Relaxed structures: Ag3In with Cu on 2 of 15 Ag sites and Al on 2 of 5 In sites

The cell and atoms relaxed within their starting symmetry. The learned potential PET-MAD chose the sites of any additives.

The crystal (Ag13Al2Cu2In3), relaxed in r2SCAN:
{"group": "C2/m", "cell": {"a": 15.871, "b": 5.979, "c": 7.283, "beta": 98.5}, "sites": [["Ag", "2d", 0, 0.5, 0.5], ["Ag", "4i", 0.1126, 0, 0.8778], ["Ag", "4i", 0.2032, 0.5, 0.2563], ["Ag", "8j", 0.0511, 0.2441, 0.1831], ["Ag", "8j", 0.1607, 0.2488, 0.5541], ["Al", "4i", 0.2049, 0, 0.2556], ["Cu", "4e", 0.25, 0.25, 0], ["In", "2c", 0, 0, 0.5], ["In", "4i", 0.1096, 0.5, 0.8675]]}
